Relaxed structures from a DFT study of interstitial H at the C core of the Lomer edge dislocation in SiC (F-43m)

They can include metastable forms and reference structures, such as a clean host or a free molecule. Learned potentials proposed many of the starting structures, and made any amorphous part.

The defect in the dipole's cell (C280HSi280, net moment 1 μB), relaxed in r2SCAN:
561
Lattice="15.3561 -15.482 -1.5404 15.3562 15.482 1.5401 0 0 12.3218" pbc="T T T"
Si 15.334 -13.811 0
C 16.98 -12.72 0
C 13.936 -12.641 0
Si 15.748 -9.396 0
Si 18.825 -9.445 -0.001
Si 12.738 -9.32 0
Si 9.728 -9.21 0
C 20.425 -8.359 -0.002
C 14.275 -8.266 0
C 17.311 -8.306 -0.001
C 8.187 -8.198 0
C 11.269 -8.21 0
Si 6.65 -5.164 0
Si 9.723 -5.164 0
Si 12.728 -5.074 0
Si 15.719 -4.992 -0.001
Si 18.794 -4.958 -0.006
Si 21.919 -4.909 -0.006
Si 25.117 -4.872 0.007
C 8.187 -4.178 0
C 5.181 -4.06 0
C 11.192 -4.06 0
C 14.154 -3.907 0
C 17.196 -3.863 0
C 20.299 -3.801 -0.01
C 26.758 -3.778 0.008
C 23.497 -3.735 -0.04
Si 7.041 -1.039 0
Si 9.338 -1.04 0
Si 4.188 -0.675 0
Si 12.192 -0.676 0
Si 1.147 -0.577 -0.001
Si 15.239 -0.581 -0.001
Si 18.335 -0.515 -0.001
Si 28.776 -0.499 -0.005
Si 21.522 -0.363 -0.008
C 15.093 -14.895 1.542
Si 14.084 -11.556 1.543
Si 17.129 -11.629 1.541
C 18.761 -10.561 1.54
C 15.67 -10.486 1.541
C 12.681 -10.373 1.541
Si 8.186 -7.186 1.54
Si 11.269 -7.189 1.54
Si 14.282 -7.198 1.54
Si 17.317 -7.197 1.54
Si 20.422 -7.217 1.54
Si 23.534 -7.212 1.54
C 6.641 -6.179 1.54
C 9.732 -6.179 1.54
C 12.773 -6.12 1.54
C 15.779 -6.085 1.54
C 18.854 -6.08 1.54
C 21.97 -6.058 1.54
Si 8.188 -3.175 1.54
Si 5.258 -3.018 1.54
Si 11.12 -3.018 1.54
Si 22.966 -2.873 1.54
Si 14.026 -2.822 1.54
Si 17.059 -2.762 1.54
Si 20.161 -2.69 1.54
Si 26.958 -2.648 1.54
C 6.776 -2.048 1.54
C 9.602 -2.048 1.54
C 3.943 -1.756 1.54
C 12.436 -1.757 1.54
H 24.675 -1.777 1.54
C 15.443 -1.669 1.54
C 18.507 -1.61 1.54
C 28.609 -1.593 1.54
C 21.632 -1.485 1.54
C 25.679 -1.295 1.54
Si 6.242 1.438 1.54
Si 10.138 1.437 1.54
Si 3.06 1.602 1.54
Si 13.323 1.6 1.54
Si 16.411 1.662 1.54
Si 19.435 1.755 1.54
Si 27.68 1.782 1.54
Si 22.264 2.073 1.54
Si 24.842 2.09 1.54
C 8.189 2.411 1.54
C 4.787 2.658 1.54
C 11.593 2.658 1.54
C 14.759 2.759 1.54
C 17.813 2.827 1.54
C 20.706 3.037 1.54
C 26.396 3.051 1.54
C 23.545 3.318 1.54
Si 6.62 5.946 1.54
Si 9.752 5.949 1.54
Si 12.902 6.043 1.54
Si 15.983 6.084 1.54
Si 18.995 6.159 1.54
Si 22.002 6.271 1.54
C 8.185 7.111 1.539
C 11.297 7.134 1.54
C 14.418 7.178 1.54
C 17.456 7.215 1.54
C 20.461 7.271 1.54
Si 19 10.408 1.54
Si 12.917 10.536 1.541
Si 16.006 10.492 1.539
C 14.528 11.625 1.541
C 17.574 11.576 1.54
Si 15.329 -13.812 3.084
C 16.978 -12.721 3.082
C 13.933 -12.639 3.086
Si 15.748 -9.396 3.082
Si 18.825 -9.445 3.082
Si 12.737 -9.319 3.081
Si 9.728 -9.21 3.081
C 20.425 -8.359 3.083
C 14.275 -8.266 3.081
C 17.31 -8.306 3.081
C 8.186 -8.198 3.08
C 11.268 -8.21 3.081
Si 6.65 -5.164 3.081
Si 9.723 -5.164 3.081
Si 12.728 -5.074 3.081
Si 15.719 -4.992 3.081
Si 18.794 -4.958 3.086
Si 21.919 -4.908 3.086
Si 25.117 -4.872 3.073
C 8.187 -4.178 3.081
C 5.181 -4.06 3.081
C 11.192 -4.06 3.08
C 14.154 -3.907 3.081
C 17.196 -3.863 3.08
C 20.299 -3.801 3.09
C 26.759 -3.778 3.072
C 23.497 -3.735 3.12
Si 7.041 -1.039 3.081
Si 9.338 -1.04 3.081
Si 4.188 -0.675 3.081
Si 12.192 -0.676 3.081
Si 1.147 -0.577 3.081
Si 15.239 -0.581 3.081
Si 18.335 -0.515 3.082
Si 28.776 -0.498 3.085
Si 21.522 -0.363 3.089
Si 25.656 -0.287 3.114
C 5.904 0.379 3.08
C 10.475 0.379 3.081
C 2.812 0.519 3.081
C 13.57 0.517 3.081
C 16.654 0.577 3.081
C 19.751 0.668 3.081
C 27.386 0.712 3.099
C 22.736 1.048 3.077
C 24.387 1.07 3.079
Si 8.188 3.58 3.081
Si 4.911 3.763 3.081
Si 11.466 3.764 3.081
Si 14.605 3.852 3.081
Si 17.656 3.916 3.08
Si 20.611 4.093 3.079
Si 26.483 4.102 3.082
Si 23.544 4.284 3.08
C 6.597 4.785 3.081
C 9.778 4.786 3.08
C 12.969 4.924 3.081
C 16.066 4.992 3.08
C 19.055 5.102 3.08
C 22.013 5.265 3.08
C 25.074 5.267 3.08
Si 11.295 8.283 3.081
Si 14.408 8.29 3.08
Si 17.446 8.284 3.08
Si 20.46 8.292 3.08
C 12.866 9.409 3.08
C 15.947 9.399 3.08
C 18.956 9.362 3.08
C 9.736 9.452 3.08
Si 14.684 12.729 3.08
Si 17.71 12.661 3.08
C 16.299 13.818 3.08
C 15.075 -14.902 4.62
Si 14.081 -11.557 4.624
Si 17.127 -11.629 4.622
C 18.761 -10.561 4.622
C 15.669 -10.486 4.623
C 12.679 -10.373 4.622
Si 8.186 -7.186 4.621
Si 11.269 -7.189 4.621
Si 14.283 -7.197 4.621
Si 17.318 -7.196 4.623
Si 20.423 -7.215 4.627
Si 23.537 -7.207 4.62
C 6.64 -6.178 4.621
C 9.732 -6.178 4.621
C 12.774 -6.12 4.621
C 15.781 -6.084 4.621
C 18.856 -6.082 4.624
C 21.968 -6.054 4.629
Si 8.188 -3.175 4.621
Si 5.253 -3.017 4.621
Si 11.122 -3.017 4.621
Si 14.035 -2.822 4.621
Si 17.086 -2.76 4.62
Si 20.236 -2.672 4.623
Si 26.841 -2.659 4.616
Si 23.536 -2.528 4.613
C 6.773 -2.048 4.621
C 9.603 -2.049 4.621
C 3.935 -1.757 4.62
C 12.441 -1.758 4.62
C 15.457 -1.67 4.62
C 18.547 -1.611 4.621
C 28.543 -1.603 4.618
C 21.757 -1.484 4.617
C 25.337 -1.465 4.605
Si 6.24 1.438 4.621
Si 10.139 1.437 4.621
Si 3.057 1.601 4.622
Si 13.323 1.6 4.621
Si 16.412 1.663 4.622
Si 19.433 1.755 4.622
Si 27.677 1.781 4.633
Si 22.259 2.075 4.618
Si 24.838 2.089 4.623
C 8.188 2.411 4.621
C 4.785 2.657 4.621
C 11.593 2.658 4.621
C 14.759 2.759 4.621
C 17.812 2.828 4.621
C 20.703 3.039 4.619
C 26.393 3.051 4.623
C 23.543 3.318 4.619
Si 6.62 5.946 4.621
Si 9.752 5.949 4.621
Si 12.902 6.043 4.621
Si 15.983 6.085 4.621
Si 18.994 6.159 4.62
Si 22.002 6.271 4.62
C 8.185 7.111 4.622
C 11.297 7.134 4.62
C 14.418 7.179 4.621
C 17.456 7.215 4.62
C 20.461 7.271 4.62
Si 19 10.408 4.621
Si 12.917 10.536 4.62
Si 16.006 10.492 4.621
C 14.528 11.625 4.62
C 17.574 11.576 4.62
Si 15.319 -13.817 6.161
C 16.972 -12.724 6.161
C 13.921 -12.648 6.161
Si 15.749 -9.395 6.162
Si 18.826 -9.445 6.163
Si 12.737 -9.318 6.161
Si 9.727 -9.209 6.161
C 20.426 -8.359 6.165
C 14.275 -8.265 6.161
C 17.312 -8.306 6.162
C 8.186 -8.198 6.161
C 11.268 -8.209 6.161
Si 6.649 -5.163 6.161
Si 9.724 -5.163 6.161
Si 12.732 -5.073 6.161
Si 15.727 -4.99 6.161
Si 18.815 -4.951 6.161
Si 21.96 -4.88 6.159
Si 25.121 -4.871 6.157
C 8.187 -4.177 6.161
C 5.179 -4.059 6.161
C 11.194 -4.06 6.161
C 14.16 -3.907 6.161
C 17.21 -3.861 6.161
C 20.333 -3.793 6.162
C 26.752 -3.785 6.158
C 23.543 -3.685 6.157
Si 7.039 -1.039 6.161
Si 9.337 -1.039 6.161
Si 4.181 -0.676 6.161
Si 12.195 -0.677 6.161
Si 1.132 -0.58 6.161
Si 15.245 -0.583 6.161
Si 18.348 -0.516 6.161
Si 28.741 -0.51 6.161
Si 21.545 -0.367 6.161
Si 25.544 -0.362 6.16
C 5.901 0.378 6.161
C 10.476 0.378 6.161
C 2.804 0.517 6.161
C 13.573 0.516 6.161
C 16.659 0.576 6.161
C 19.757 0.67 6.161
C 27.337 0.68 6.161
C 22.727 1.063 6.16
C 24.365 1.068 6.16
Si 8.188 3.58 6.161
Si 4.91 3.763 6.162
Si 11.466 3.764 6.161
Si 14.605 3.852 6.161
Si 17.655 3.916 6.161
Si 20.609 4.094 6.16
Si 26.48 4.102 6.163
Si 23.543 4.284 6.161
C 6.597 4.785 6.162
C 9.778 4.786 6.161
C 12.969 4.924 6.161
C 16.066 4.992 6.161
C 19.054 5.103 6.16
C 22.012 5.265 6.161
C 25.072 5.267 6.161
Si 11.294 8.284 6.16
Si 14.407 8.291 6.161
Si 17.446 8.284 6.161
Si 20.459 8.292 6.161
C 12.866 9.411 6.16
C 15.947 9.399 6.161
C 18.955 9.362 6.161
C 9.739 9.456 6.157
Si 14.645 12.727 6.16
Si 17.697 12.661 6.161
C 16.276 13.815 6.16
C 15.075 -14.902 7.701
Si 14.081 -11.557 7.697
Si 17.127 -11.63 7.7
C 18.76 -10.563 7.701
C 15.668 -10.487 7.699
C 12.679 -10.373 7.7
Si 8.186 -7.186 7.701
Si 11.27 -7.188 7.701
Si 14.285 -7.196 7.701
Si 17.323 -7.194 7.701
Si 20.432 -7.205 7.701
Si 23.543 -7.203 7.701
C 6.64 -6.178 7.701
C 9.732 -6.178 7.701
C 12.775 -6.12 7.701
C 15.785 -6.083 7.701
C 18.864 -6.076 7.701
C 21.987 -6.033 7.701
Si 8.187 -3.175 7.701
Si 5.252 -3.017 7.701
Si 11.123 -3.017 7.701
Si 14.037 -2.822 7.701
Si 17.091 -2.76 7.701
Si 20.251 -2.669 7.701
Si 26.836 -2.663 7.701
Si 23.541 -2.536 7.701
C 6.772 -2.049 7.701
C 9.603 -2.049 7.701
C 3.933 -1.758 7.701
C 12.443 -1.758 7.701
C 15.46 -1.67 7.701
C 18.554 -1.613 7.701
C 28.534 -1.607 7.701
C 21.766 -1.482 7.701
C 25.32 -1.477 7.701
Si 6.238 1.437 7.701
Si 10.139 1.437 7.701
Si 3.052 1.599 7.701
Si 13.324 1.599 7.701
Si 16.413 1.662 7.701
Si 19.436 1.755 7.701
Si 27.655 1.762 7.701
Si 22.255 2.08 7.701
Si 24.835 2.084 7.701
C 8.189 2.411 7.701
C 4.783 2.656 7.701
C 11.593 2.657 7.701
C 14.759 2.759 7.701
C 17.813 2.828 7.701
C 20.701 3.042 7.701
C 26.388 3.048 7.701
C 23.543 3.318 7.701
Si 6.622 5.947 7.702
Si 9.752 5.95 7.701
Si 12.901 6.043 7.701
Si 15.983 6.085 7.701
Si 18.994 6.159 7.701
Si 22.001 6.27 7.701
C 8.187 7.114 7.702
C 11.298 7.135 7.701
C 14.417 7.179 7.701
C 17.456 7.215 7.701
C 20.461 7.271 7.701
Si 18.998 10.409 7.701
Si 12.913 10.538 7.701
Si 16.002 10.494 7.701
C 14.521 11.625 7.701
C 17.57 11.576 7.701
Si 15.329 -13.812 9.238
C 16.977 -12.722 9.24
C 13.933 -12.64 9.235
Si 15.748 -9.396 9.239
Si 18.826 -9.445 9.239
Si 12.738 -9.319 9.24
Si 9.728 -9.21 9.241
C 20.426 -8.359 9.237
C 14.276 -8.265 9.24
C 17.312 -8.306 9.239
C 8.186 -8.198 9.241
C 11.269 -8.21 9.241
Si 6.649 -5.163 9.241
Si 9.724 -5.163 9.241
Si 12.732 -5.073 9.241
Si 15.727 -4.99 9.241
Si 18.814 -4.951 9.241
Si 21.96 -4.88 9.243
Si 25.121 -4.871 9.245
C 8.187 -4.177 9.241
C 5.179 -4.059 9.241
C 11.195 -4.06 9.241
C 14.16 -3.907 9.241
C 17.21 -3.862 9.241
C 20.333 -3.793 9.24
C 26.752 -3.785 9.244
C 23.543 -3.685 9.245
Si 7.039 -1.039 9.241
Si 9.337 -1.039 9.241
Si 4.181 -0.676 9.241
Si 12.195 -0.677 9.241
Si 1.132 -0.58 9.241
Si 15.245 -0.583 9.241
Si 18.348 -0.516 9.241
Si 28.741 -0.511 9.241
Si 21.545 -0.367 9.241
Si 25.544 -0.362 9.242
C 5.901 0.378 9.241
C 10.476 0.378 9.241
C 2.804 0.517 9.241
C 13.573 0.516 9.241
C 16.659 0.576 9.241
C 19.757 0.67 9.241
C 27.337 0.68 9.241
C 22.727 1.063 9.242
C 24.365 1.068 9.242
Si 8.189 3.58 9.241
Si 4.91 3.762 9.241
Si 11.466 3.764 9.241
Si 14.605 3.852 9.241
Si 17.655 3.916 9.241
Si 20.609 4.094 9.242
Si 26.48 4.102 9.239
Si 23.543 4.284 9.241
C 6.598 4.784 9.241
C 9.779 4.786 9.241
C 12.969 4.925 9.241
C 16.066 4.992 9.241
C 19.054 5.103 9.242
C 22.012 5.265 9.242
C 25.072 5.267 9.241
Si 11.295 8.285 9.241
Si 14.406 8.291 9.241
Si 17.445 8.284 9.241
Si 20.459 8.293 9.241
C 12.865 9.411 9.241
C 15.945 9.4 9.241
C 18.955 9.362 9.241
C 9.742 9.454 9.241
Si 14.639 12.726 9.241
Si 17.694 12.661 9.241
C 16.271 13.814 9.241
C 15.093 -14.895 10.78
Si 14.084 -11.556 10.779
Si 17.13 -11.629 10.78
C 18.762 -10.561 10.78
C 15.67 -10.486 10.78
C 12.681 -10.373 10.781
Si 8.186 -7.186 10.781
Si 11.27 -7.189 10.781
Si 14.283 -7.198 10.781
Si 17.318 -7.197 10.779
Si 20.423 -7.215 10.775
Si 23.537 -7.207 10.782
C 6.641 -6.178 10.781
C 9.732 -6.179 10.781
C 12.774 -6.12 10.781
C 15.781 -6.085 10.781
C 18.856 -6.083 10.778
C 21.968 -6.054 10.772
Si 8.188 -3.175 10.782
Si 5.253 -3.017 10.782
Si 11.122 -3.017 10.781
Si 14.035 -2.822 10.781
Si 17.086 -2.761 10.782
Si 20.236 -2.672 10.779
Si 26.841 -2.66 10.786
Si 23.536 -2.528 10.789
C 6.773 -2.048 10.782
C 9.603 -2.049 10.781
C 3.935 -1.757 10.782
C 12.441 -1.758 10.782
C 15.457 -1.67 10.782
C 18.547 -1.611 10.781
C 28.542 -1.604 10.784
C 21.757 -1.484 10.785
C 25.337 -1.465 10.797
Si 6.24 1.437 10.781
Si 10.139 1.437 10.781
Si 3.057 1.601 10.781
Si 13.323 1.6 10.781
Si 16.412 1.663 10.78
Si 19.433 1.755 10.78
Si 27.677 1.781 10.768
Si 22.259 2.075 10.784
Si 24.838 2.089 10.779
C 8.189 2.411 10.781
C 4.785 2.657 10.781
C 11.593 2.658 10.781
C 14.759 2.759 10.781
C 17.812 2.828 10.781
C 20.703 3.039 10.783
C 26.393 3.051 10.779
C 23.543 3.318 10.783
Si 6.622 5.947 10.78
Si 9.752 5.95 10.781
Si 12.902 6.043 10.782
Si 15.983 6.085 10.781
Si 18.994 6.159 10.782
Si 22.002 6.271 10.782
C 8.187 7.114 10.781
C 11.298 7.135 10.782
C 14.417 7.179 10.782
C 17.456 7.215 10.782
C 20.461 7.271 10.781
Si 18.998 10.409 10.781
Si 12.913 10.538 10.782
Si 16.002 10.494 10.782
C 14.521 11.625 10.782
C 17.57 11.576 10.782
Si 25.656 -0.287 12.288
C 5.904 0.379 12.322
C 10.475 0.379 12.322
C 2.813 0.519 12.322
C 13.57 0.517 12.321
C 16.654 0.577 12.321
C 19.751 0.668 12.321
C 27.385 0.712 12.303
C 22.736 1.048 12.325
C 24.386 1.07 12.324
Si 8.189 3.58 12.321
Si 4.911 3.763 12.321
Si 11.466 3.764 12.322
Si 14.605 3.852 12.322
Si 17.656 3.916 12.322
Si 20.611 4.093 12.323
Si 26.483 4.102 12.32
Si 23.544 4.284 12.322
C 6.598 4.785 12.321
C 9.778 4.786 12.321
C 12.969 4.924 12.322
C 16.066 4.992 12.322
C 19.055 5.102 12.322
C 22.013 5.265 12.322
C 25.074 5.267 12.321
Si 11.294 8.284 12.323
Si 14.407 8.291 12.322
Si 17.446 8.284 12.321
Si 20.459 8.292 12.322
C 12.866 9.411 12.322
C 15.947 9.399 12.321
C 18.955 9.362 12.321
C 9.739 9.455 12.326
Si 14.645 12.727 12.322
Si 17.697 12.661 12.322
C 16.276 13.815 12.323
